Relaxed structures from a DFT study of N at the asymmetric 52.2° grain boundary (3 -4 0)/(2 -11 10) (Σ75) in CsCl-type RuAl

They can include metastable forms and reference structures, such as a clean host or a free molecule. Learned potentials proposed many of the starting structures, and made any amorphous part.

A form of the boundary (Al155N8Ru155), relaxed in r2SCAN:
318
Lattice="8.9491 0 0.0047 -2.983 14.9152 0.0071 2.1379 -0.7654 31.8271" pbc="T T T"
Al 0.001 5.367 0.276
Al 2.984 5.365 0.268
Al 5.971 5.363 0.267
Ru 1.486 3.276 0.587
Ru 4.475 3.282 0.593
Ru 7.463 3.279 0.591
Al -0.012 1.186 0.897
Al 2.988 1.196 0.909
Al 5.963 1.197 0.898
Ru -1.49 14.018 1.196
Ru 1.491 14.021 1.188
Ru 4.459 14.015 1.187
Al 0.007 11.93 1.487
Al 2.972 11.928 1.496
Al 5.961 11.937 1.505
Ru -1.49 9.848 1.816
Ru 1.492 9.843 1.816
Ru 4.477 9.848 1.813
Al 0.002 7.753 2.093
Al 3 7.754 2.09
Al 5.974 7.759 2.098
Ru 4.487 5.658 2.347
Ru 1.507 5.66 2.351
Ru 7.459 5.663 2.357
Al -0.003 3.577 2.688
Al 2.977 3.569 2.678
Al 5.969 3.579 2.687
Ru 1.474 1.488 2.982
Ru 4.479 1.496 2.995
Ru 7.432 1.489 3
Al 0.016 14.328 3.282
Al 2.957 14.318 3.292
Al 5.925 14.324 3.256
Ru -1.481 12.23 3.574
Ru 1.479 12.232 3.59
Ru 4.448 12.227 3.591
Al -0.002 10.159 3.932
Al 2.987 10.154 3.926
Al 5.973 10.154 3.906
Ru 1.514 8.07 4.158
Ru 4.497 8.067 4.192
Ru 7.478 8.083 4.187
Al 0.023 5.957 4.389
Al 3.033 5.957 4.405
Al 5.973 5.954 4.419
Ru 1.495 3.872 4.78
Ru 4.461 3.869 4.769
Ru 7.448 3.864 4.787
Al -0.033 1.809 5.078
Al 2.965 1.811 5.058
Al 5.924 1.819 5.148
Ru -1.527 14.652 5.314
Ru 1.469 14.649 5.426
Ru 4.412 14.652 5.399
Al 5.982 12.625 5.505
Al 0.011 12.537 5.653
Al 2.908 12.535 5.66
Ru 1.483 10.448 6.046
Ru 4.528 10.407 6.077
Ru -1.536 10.455 6.133
Al 0.062 8.361 6.247
Al 3.044 8.366 6.244
Al 6.018 8.295 6.279
Ru 7.526 6.224 6.458
Ru 1.573 6.276 6.462
Ru 4.543 6.217 6.562
Al 5.923 4.145 6.814
Al 0.034 4.229 6.8
Al 2.971 4.196 6.852
N 5.944 11.393 7.19
Al 8.921 -0.064 7.307
Al 2.851 0.069 7.278
Ru 1.418 2.18 7.3
Ru 4.326 2.151 7.332
Ru 7.459 2.211 7.353
Al 5.921 0.092 7.468
Ru 4.51 12.72 7.628
Ru -1.44 12.865 7.767
Al 2.945 10.777 8.065
Ru 1.376 12.812 8.061
Al 0.035 10.61 8.15
Al 0.161 6.474 8.38
Al 3.074 6.471 8.438
Ru 7.616 8.448 8.406
Ru 1.666 8.629 8.446
N 8.924 1.635 8.544
Al 6.128 6.383 8.453
Ru 4.69 8.589 8.546
Ru 6.467 10.764 8.997
Ru 1.268 0.516 9.571
Ru 5.267 1.867 9.634
N 3.178 9.345 9.588
Al 5.761 13.353 9.629
Al 3.747 -0.111 9.65
Al 2.779 2.664 9.71
Ru 3.176 13.924 9.672
Ru 0.175 3.209 9.764
N 2.27 12.097 9.79
Al 7.575 1.109 9.921
Ru 4.203 4.777 9.907
Al 6.654 3.921 10.12
Al 1.562 5.36 10.428
Ru 7.864 6.111 10.409
Ru 2.956 7.586 10.634
Al 0.387 8.141 10.677
Al 5.391 6.852 10.811
Ru 6.878 8.87 10.809
Ru 1.981 10.28 10.871
Al 4.559 9.604 11.09
Al -0.526 10.89 11.108
Ru 1.127 12.899 11.247
Ru 6.054 11.6 11.341
Al 3.666 12.332 11.499
Al -1.319 13.761 11.594
Ru 5.157 14.427 11.723
Al 5.602 0.256 11.797
Ru 3.133 0.927 11.757
Al 0.642 1.629 11.918
Ru 7.109 2.32 12.039
Al 4.617 3.011 11.983
Ru 2.129 3.664 12.087
Al 8.579 4.391 12.276
Ru 6.052 5.064 12.429
Al 3.55 5.755 12.486
Ru 1.062 6.506 12.593
Al 7.5 7.183 12.765
Ru 4.988 7.9 12.94
Al 2.51 8.597 12.974
Ru 0.052 9.269 12.956
Al 6.541 9.939 13.221
Ru 4.03 10.664 13.271
Al 1.556 11.35 13.334
Ru -0.898 12.059 13.386
Al 5.567 12.767 13.637
Ru 3.06 13.452 13.646
Al 0.605 14.149 13.677
Ru 1.122 -0.046 13.847
Al 7.563 0.624 13.963
Ru 5.079 1.336 13.999
Al 2.599 2.029 14.07
Ru 9.062 2.717 14.192
Al 6.573 3.403 14.325
Ru 4.079 4.087 14.35
Al 1.599 4.784 14.437
Ru 8.057 5.486 14.606
Al 5.562 6.162 14.731
Ru 3.057 6.884 14.805
Al 0.563 7.6 14.901
Ru 7.033 8.27 15.064
Al 4.532 8.998 15.203
Ru 2.046 9.68 15.222
Al -0.431 10.366 15.309
Ru 6.037 11.057 15.465
Al 3.549 11.762 15.552
Ru 1.063 12.453 15.601
Al -1.409 13.135 15.702
Al 5.552 -0.373 15.913
Ru 5.045 13.852 15.856
Ru 3.076 0.316 15.971
Al 9.529 1.034 16.125
Ru 7.058 1.715 16.226
Al 4.572 2.406 16.274
Ru 2.084 3.111 16.361
Al 8.552 3.802 16.517
Ru 6.074 4.488 16.605
Al 3.589 5.171 16.624
Ru 1.088 5.898 16.762
Al 7.558 6.568 16.925
Ru 5.063 7.284 17.022
Al 2.559 8.007 17.096
Ru 0.063 8.682 17.22
Al 6.522 9.385 17.389
Ru 4.041 10.082 17.476
Al 1.547 10.765 17.502
Ru -0.941 11.452 17.634
Al 5.522 12.139 17.757
Ru 3.042 12.832 17.828
Al 0.557 13.545 17.864
Ru 6.999 14.214 17.98
Al 7.516 0.02 18.15
Ru 5.06 0.716 18.18
Al 2.554 1.401 18.19
Ru 9.018 2.11 18.441
Al 6.565 2.819 18.492
Ru 4.091 3.504 18.555
Al 1.58 4.229 18.605
Ru 8.069 4.899 18.871
Al 5.61 5.571 18.853
Ru 3.133 6.268 18.886
Al 0.62 6.985 19.061
Ru 7.059 7.662 19.233
Al 4.57 8.414 19.34
Ru 2.068 9.104 19.397
Al -0.458 9.778 19.551
Ru 5.992 10.504 19.739
Al 3.503 11.157 19.843
Ru 1.011 11.848 19.787
Al 7.479 12.539 19.908
Al 2.518 13.912 20.03
Ru 2.964 -0.259 20.103
Ru 4.987 13.241 20.069
Al 9.44 0.407 20.233
Al 4.454 1.837 20.327
Ru 2.067 2.568 20.485
Ru 6.993 1.269 20.579
Al 8.647 3.278 20.719
Al 3.561 4.564 20.737
Ru 6.139 3.889 20.956
Ru 1.243 5.299 21.017
Al 2.73 7.317 21.015
Al 7.734 6.028 21.149
Ru 5.165 6.582 21.192
Ru 0.257 8.057 21.418
Al 6.559 8.808 21.398
Al 1.467 10.247 21.706
Ru 3.918 9.392 21.919
Al 0.545 13.059 21.905
N 5.851 2.072 22.036
Ru 7.946 10.96 22.062
Al 5.342 11.504 22.116
Ru 4.945 0.245 22.155
Al 2.36 0.816 22.197
N 4.942 4.824 22.238
Ru 2.853 12.302 22.192
Al 4.374 14.279 22.176
Ru 6.852 13.652 22.255
Ru 1.653 3.405 22.829
Ru 3.431 5.58 23.28
N -0.803 12.534 23.282
Ru 6.455 5.539 23.38
Ru 0.505 5.72 23.42
Al 5.046 7.697 23.389
Al 7.96 7.694 23.446
Al 1.993 7.785 23.374
Al 8.086 3.558 23.676
Ru 6.745 1.357 23.766
Al 5.176 3.391 23.761
Ru 9.561 1.303 24.059
Ru 3.611 1.449 24.198
Al 2.2 14.076 24.358
Ru 0.661 11.957 24.473
Ru 3.795 12.017 24.494
Ru 6.703 11.988 24.527
Al 5.27 14.099 24.548
Al -0.801 14.233 24.519
N 2.177 2.775 24.637
Al 8.087 9.939 25.026
Al 2.198 10.024 25.012
Al 5.15 9.973 24.974
Ru 3.578 7.951 25.265
Ru 0.594 7.944 25.369
Ru 6.548 7.892 25.365
Al 2.102 5.874 25.547
Al 5.076 5.802 25.582
Al 8.059 5.807 25.58
Ru 9.656 3.713 25.693
Ru 3.593 3.761 25.749
Ru 6.638 3.72 25.78
Al 5.213 1.633 26.166
Al 8.11 1.632 26.174
Al 2.139 1.544 26.321
Ru 3.709 -0.484 26.427
Ru 6.652 -0.48 26.401
Ru 9.648 -0.484 26.512
Al 2.197 12.35 26.678
Al -0.795 12.36 26.744
Al 5.156 12.358 26.768
Ru 0.673 10.304 27.04
Ru 6.626 10.296 27.047
Ru 3.659 10.299 27.058
Al 2.148 8.214 27.407
Al 5.088 8.212 27.422
Al 8.097 8.212 27.438
Ru 0.642 6.086 27.639
Ru 3.623 6.101 27.634
Ru 6.607 6.098 27.669
Al 2.148 4.014 27.92
Al 5.133 4.014 27.9
Al 8.122 4.009 27.894
Ru 3.672 1.942 28.236
Ru 6.641 1.936 28.236
Ru 9.601 1.938 28.252
Al 8.105 -0.16 28.544
Al 5.163 -0.15 28.534
Al 2.196 -0.155 28.57
Ru 0.688 12.679 28.827
Ru 3.642 12.672 28.831
Ru 6.647 12.68 28.844
Al 2.152 10.59 29.14
Al 5.144 10.599 29.149
Al 8.124 10.592 29.138
Ru 0.662 8.505 29.469
Ru 3.634 8.511 29.479
Ru 6.614 8.508 29.475
Al 2.146 6.41 29.728
Al 5.121 6.414 29.736
Al 8.119 6.415 29.733
Ru 3.644 4.32 30.013
Ru 6.628 4.325 30.011
Ru 9.611 4.321 30.01
Al 2.16 2.231 30.321
Al 5.148 2.24 30.33
Al 8.114 2.239 30.339
Ru 6.63 0.147 30.638
Ru 3.661 0.154 30.64
Ru 9.61 0.15 30.63
Al 2.158 12.972 30.929
Al 5.133 12.972 30.917
Al 8.132 12.982 30.93
Ru 0.657 10.89 31.235
Ru 3.646 10.886 31.233
Ru 6.635 10.892 31.239
Al 2.15 8.806 31.56
Al 5.137 8.803 31.559
Al 8.119 8.802 31.55
Ru 0.646 6.692 31.827
Ru 3.627 6.693 31.828
Ru 6.632 6.71 31.825

A form of the boundary (Al155N8Ru155), relaxed in r2SCAN:
318
Lattice="8.9491 0 0.006 -2.983 14.9152 -0.0116 2.1758 -0.8074 31.8143" pbc="T T T"
Ru 4.499 7.437 -0.004
Ru -1.492 7.458 0
Ru 1.489 7.458 0.002
Al 0.001 5.366 0.273
Al 2.984 5.364 0.264
Al 5.972 5.363 0.264
Ru 1.486 3.275 0.584
Ru 4.477 3.284 0.588
Ru 7.463 3.278 0.589
Al -0.014 1.187 0.897
Al 2.988 1.196 0.906
Al 5.964 1.195 0.895
Ru -1.492 14.02 1.196
Ru 1.49 14.02 1.189
Ru 4.46 14.013 1.186
Al 0.004 11.93 1.491
Al 2.971 11.928 1.5
Al 5.963 11.937 1.51
Ru -1.489 9.849 1.82
Ru 1.492 9.844 1.82
Ru 4.478 9.851 1.816
Al 0.001 7.753 2.092
Al 3.003 7.756 2.089
Al 5.975 7.761 2.099
Ru 1.508 5.661 2.348
Ru 4.488 5.66 2.345
Ru 7.46 5.665 2.356
Al -0.006 3.577 2.686
Al 2.979 3.573 2.672
Al 5.972 3.581 2.684
Ru 1.474 1.492 2.979
Ru 4.479 1.499 2.993
Ru 7.43 1.486 3.001
Al 0.012 14.327 3.273
Al 2.96 14.315 3.288
Al 5.924 14.32 3.255
Ru -1.478 12.229 3.583
Ru 1.475 12.229 3.596
Ru 4.446 12.224 3.595
Al -0.004 10.158 3.941
Al 2.985 10.154 3.932
Al 5.981 10.153 3.912
Ru 1.515 8.07 4.154
Ru 4.498 8.07 4.194
Ru 7.483 8.081 4.189
Al 0.028 5.954 4.387
Al 3.034 5.956 4.401
Al 5.975 5.955 4.416
Ru 1.496 3.867 4.773
Ru 4.463 3.869 4.764
Ru 7.447 3.867 4.788
Al -0.039 1.81 5.077
Al 2.968 1.811 5.063
Al 5.926 1.821 5.146
Ru -1.525 14.661 5.304
Ru 1.465 14.65 5.402
Ru 4.412 14.642 5.402
Al 5.971 12.626 5.507
Al 0.005 12.546 5.676
Al 2.901 12.539 5.667
Ru 1.477 10.444 6.057
Ru 4.534 10.421 6.073
Al 0.069 8.356 6.249
Al 3.048 8.366 6.242
Ru -1.526 10.446 6.156
Al 6.027 8.296 6.275
Ru 7.534 6.222 6.457
Ru 1.578 6.271 6.458
Ru 4.552 6.216 6.555
Al 5.922 4.136 6.819
Al 0.036 4.217 6.796
Al 2.967 4.198 6.847
N 5.931 11.421 7.195
Al 2.859 0.027 7.284
Al 8.911 -0.046 7.297
Ru 1.425 2.171 7.297
Ru 4.32 2.164 7.33
Al 5.871 0.108 7.431
Ru 7.457 2.197 7.362
Ru 4.433 12.741 7.707
Ru -1.565 12.876 7.729
Ru 1.387 12.828 7.933
Al 2.952 10.763 8.039
Al 0.042 10.666 8.22
Al 0.168 6.446 8.381
Al 6.144 6.372 8.448
Al 3.089 6.454 8.431
Ru 7.64 8.456 8.42
Ru 1.675 8.585 8.448
N 8.934 1.61 8.545
Ru 4.699 8.579 8.529
Ru 6.436 10.709 8.962
Ru 1.287 0.495 9.571
Ru 5.266 1.777 9.642
N 3.188 9.378 9.55
Al 5.82 13.321 9.647
Ru 3.239 13.908 9.604
Al 3.745 -0.23 9.663
Al 2.802 2.618 9.703
Ru 0.191 3.18 9.763
N 0.793 11.546 9.804
Al 7.586 1.062 9.914
Ru 4.234 4.727 9.861
Al 6.665 3.855 10.085
Al 1.589 5.332 10.421
Ru 7.877 6.063 10.403
Ru 2.995 7.551 10.623
Al 0.416 8.084 10.687
Al 5.405 6.806 10.805
Ru 6.9 8.828 10.812
Ru 2.022 10.229 10.893
Al -0.54 10.879 11.047
Al 4.582 9.571 11.063
Ru 6.067 11.567 11.337
Ru 1.221 12.863 11.277
Al 3.67 12.321 11.492
Al -1.267 13.721 11.581
Ru 5.18 14.388 11.724
Al 5.63 0.203 11.806
Ru 3.164 0.889 11.752
Al 0.666 1.592 11.911
Ru 7.129 2.273 12.028
Al 4.638 2.968 11.971
Ru 2.152 3.63 12.076
Al 8.596 4.344 12.265
Ru 6.069 5.016 12.411
Al 3.565 5.721 12.473
Ru 1.072 6.463 12.592
Al 7.514 7.146 12.759
Ru 5.003 7.86 12.931
Ru 0.054 9.249 12.942
Al 2.516 8.544 12.966
Al 6.551 9.9 13.219
Ru 4.045 10.614 13.252
Al 1.585 11.317 13.342
Ru -0.884 12.011 13.383
Al 5.585 12.721 13.637
Ru 3.099 13.415 13.659
Al 0.64 14.091 13.653
Ru 1.146 -0.097 13.83
Al 7.585 0.589 13.962
Ru 5.094 1.301 14.003
Al 2.615 1.99 14.056
Ru 9.083 2.676 14.18
Al 6.595 3.361 14.314
Ru 4.098 4.048 14.342
Al 1.618 4.743 14.43
Ru 8.075 5.446 14.595
Al 5.582 6.12 14.716
Ru 3.077 6.843 14.803
Al 0.577 7.563 14.89
Ru 7.048 8.228 15.06
Al 4.549 8.961 15.192
Ru 2.06 9.635 15.216
Al -0.414 10.322 15.308
Ru 6.059 11.017 15.462
Al 3.571 11.707 15.542
Ru 1.078 12.413 15.593
Al -1.39 13.094 15.701
Ru 3.095 0.276 15.947
Ru 5.069 13.811 15.865
Al 2.59 14.501 15.895
Al 9.554 0.993 16.111
Ru 7.086 1.674 16.22
Al 4.592 2.38 16.271
Ru 2.104 3.07 16.35
Al 8.577 3.765 16.504
Ru 6.103 4.453 16.596
Al 3.614 5.126 16.62
Ru 1.115 5.859 16.752
Al 7.586 6.524 16.922
Ru 5.087 7.244 17.01
Al 2.581 7.967 17.096
Ru 0.089 8.641 17.217
Al 6.546 9.344 17.383
Ru 4.065 10.039 17.47
Al 1.568 10.726 17.499
Ru -0.919 11.412 17.632
Al 5.548 12.097 17.756
Ru 3.069 12.786 17.81
Al 0.578 13.499 17.85
Ru 7.017 14.185 17.982
Al 7.523 -0.003 18.159
Ru 5.065 0.672 18.153
Al 2.579 1.366 18.175
Ru 9.048 2.076 18.429
Al 6.578 2.77 18.47
Ru 4.118 3.473 18.56
Al 1.612 4.187 18.594
Al 5.647 5.544 18.846
Ru 8.109 4.838 18.87
Ru 3.16 6.227 18.882
Al 0.649 6.941 19.053
Ru 7.091 7.625 19.221
Al 4.598 8.366 19.339
Ru 2.094 9.071 19.402
Al -0.433 9.743 19.547
Ru 6.011 10.457 19.737
Al 3.525 11.12 19.841
Ru 1.035 11.814 19.784
Al 7.497 12.496 19.902
Al 2.533 13.884 20.006
Ru 2.983 -0.301 20.088
Ru 4.999 13.198 20.061
Al 9.43 0.367 20.231
Al 4.493 1.767 20.321
Ru 6.943 1.224 20.535
Ru 2.096 2.52 20.476
Al 3.582 4.517 20.749
Al 8.704 3.208 20.766
Ru 6.141 3.858 20.92
Ru 1.263 5.26 21
Al 2.759 7.281 21.007
Al 7.748 6.004 21.125
Ru 5.168 6.536 21.19
Ru 0.287 8.024 21.409
Al 6.574 8.755 21.391
Al 1.499 10.232 21.727
Al 0.577 13.026 21.898
N 7.371 2.541 22.008
Ru 3.929 9.361 21.951
Ru 7.972 10.907 22.049
Al 5.361 11.47 22.109
Al 4.418 14.317 22.15
Ru 4.924 0.179 22.208
Al 2.344 0.767 22.165
Ru 2.897 12.31 22.171
Ru 6.877 13.592 22.241
N 4.976 4.71 22.262
Ru 1.727 3.378 22.85
Ru 3.464 5.508 23.283
N -0.771 12.477 23.267
Ru 6.488 5.502 23.364
Ru 0.523 5.631 23.392
Al 5.075 7.634 23.381
Al 7.995 7.641 23.432
Al 2.02 7.716 23.364
Al 8.122 3.421 23.592
Al 5.211 3.325 23.774
Ru 6.777 1.26 23.879
Ru 9.728 1.211 24.083
Ru 3.73 1.346 24.106
Al 2.293 13.98 24.381
Ru 0.706 11.891 24.45
Ru 3.844 11.923 24.482
Ru 6.739 11.916 24.516
Al -0.747 14.134 24.515
Al 5.304 14.061 24.528
N 2.232 2.666 24.617
Al 5.196 9.889 24.965
Al 8.127 9.87 25.016
Al 2.241 9.951 24.993
Ru 3.612 7.872 25.257
Ru 6.586 7.817 25.354
Ru 0.629 7.865 25.355
Al 2.137 5.791 25.538
Al 5.115 5.721 25.57
Al 8.094 5.731 25.564
Ru 9.69 3.641 25.656
Ru 3.629 3.666 25.739
Ru 6.686 3.643 25.755
Al 5.262 1.548 26.145
Al 8.158 1.541 26.136
Al 2.192 1.461 26.306
Ru 3.751 -0.555 26.41
Ru 6.699 -0.563 26.41
Ru 9.689 -0.574 26.509
Al -0.747 12.277 26.729
Al 2.237 12.267 26.666
Al 5.195 12.276 26.75
Ru 0.717 10.221 27.024
Ru 3.701 10.218 27.048
Ru 6.667 10.22 27.04
Al 2.189 8.132 27.396
Al 5.13 8.131 27.411
Al 8.135 8.133 27.425
Ru 0.681 6.006 27.624
Ru 3.665 6.017 27.618
Ru 6.648 6.017 27.658
Al 2.183 3.934 27.9
Al 5.178 3.934 27.88
Al 8.167 3.929 27.871
Ru 3.717 1.864 28.218
Ru 6.688 1.858 28.216
Ru 9.642 1.858 28.23
Al 5.204 -0.227 28.524
Al 8.151 -0.24 28.54
Al 2.239 -0.233 28.557
Ru 0.733 12.601 28.811
Ru 3.684 12.589 28.819
Ru 6.689 12.595 28.833
Al 2.192 10.506 29.128
Al 5.184 10.514 29.14
Al 8.17 10.51 29.126
Ru 0.704 8.423 29.456
Ru 3.675 8.427 29.467
Ru 6.656 8.426 29.464
Al 2.188 6.326 29.713
Al 5.161 6.331 29.723
Al 8.162 6.334 29.721
Ru 3.685 4.236 29.996
Ru 6.672 4.243 29.992
Ru 9.653 4.239 29.993
Al 2.2 2.15 30.302
Al 5.192 2.159 30.312
Al 8.16 2.157 30.322
Ru 3.703 0.074 30.626
Ru 6.673 0.067 30.623
Ru 9.656 0.068 30.616
Al 2.199 12.892 30.917
Al 5.175 12.891 30.906
Al 8.177 12.9 30.915
Ru 0.7 10.809 31.223
Ru 3.687 10.804 31.224
Ru 6.677 10.812 31.228
Al 2.191 8.724 31.548
Al 5.179 8.723 31.548
Al 8.162 8.721 31.539
